Relaxed crystal structures

WTeO6 (R-3), relaxed in r2SCAN+rVV10:
{"group": "R-3", "cell": {"a": 5.004, "c": 13.121}, "sites": [["Te", "3a", 0, 0, 0], ["W", "3b", 0, 0, 0.5], ["O", "18f", 0.6147, 0.0004, 0.2496]]}

TeO3 (Pnma), relaxed in r2SCAN+rVV10:
{"group": "Pnma", "cell": {"a": 5.186, "b": 7.222, "c": 4.971}, "sites": [["Te", "4b", 0, 0, 0.5], ["O", "4c", 0.4725, 0.25, 0.1271], ["O", "8d", 0.3111, 0.0626, 0.6823]]}

TeO3 (Im-3), relaxed in r2SCAN+rVV10:
{"group": "Im-3", "cell": {"a": 7.264}, "sites": [["Te", "8c", 0.25, 0.25, 0.25], ["O", "24g", 0, 0.3028, 0.1891]]}

WTe3O12 (R-3), relaxed in r2SCAN+rVV10:
{"group": "R-3", "cell": {"a": 10.307, "c": 6.314}, "sites": [["W", "3b", 0, 0, 0.5], ["Te", "9d", 0.5, 0, 0.5], ["O", "18f", 0.1646, 0.034, 0.3288], ["O", "18f", 0.038, 0.7737, 0.0756]]}

WTe3O12 (R-3c), relaxed in r2SCAN+rVV10:
{"group": "R-3c", "cell": {"a": 9.892, "c": 13.094}, "sites": [["W", "6b", 0, 0, 0], ["Te", "18d", 0.5, 0, 0], ["O", "18e", 0.6819, 0, 0.25], ["O", "18e", 0.1814, 0, 0.25], ["O", "36f", 0.6892, 0.5007, 0.2505]]}

TeO3 (Fd-3m), relaxed in r2SCAN+rVV10:
{"group": "Fd-3m", "origin": 2, "cell": {"a": 10.003}, "sites": [["Te", "16c", 0, 0, 0], ["O", "48f", 0.3225, 0.125, 0.125]]}

MoTe3O12 (P-1), relaxed in r2SCAN+rVV10:
{"group": "P-1", "cell": {"a": 4.937, "b": 5.214, "c": 7.18, "alpha": 85.71, "beta": 89.94, "gamma": 89.98}, "sites": [["Mo", "1a", 0, 0, 0], ["Te", "1b", 0, 0, 0.5], ["Te", "1e", 0.5, 0.5, 0], ["Te", "1h", 0.5, 0.5, 0.5], ["O", "2i", 0.1237, 0.0016, 0.7499], ["O", "2i", 0.1823, 0.3176, 0.4295], ["O", "2i", 0.1873, 0.6876, 0.062], ["O", "2i", 0.3125, 0.1858, 0.0597], ["O", "2i", 0.3182, 0.8172, 0.4298], ["O", "2i", 0.3614, 0.5007, 0.7495]]}

WTe3O12 (R-3), relaxed in r2SCAN+rVV10:
{"group": "R-3", "cell": {"a": 4.947, "c": 26.2}, "sites": [["W", "3a", 0, 0, 0], ["Te", "3b", 0, 0, 0.5], ["Te", "6c", 0, 0, 0.2492], ["O", "18f", 0.3613, -0.0014, 0.1252], ["O", "18f", 0.3809, 0.0015, 0.625]]}
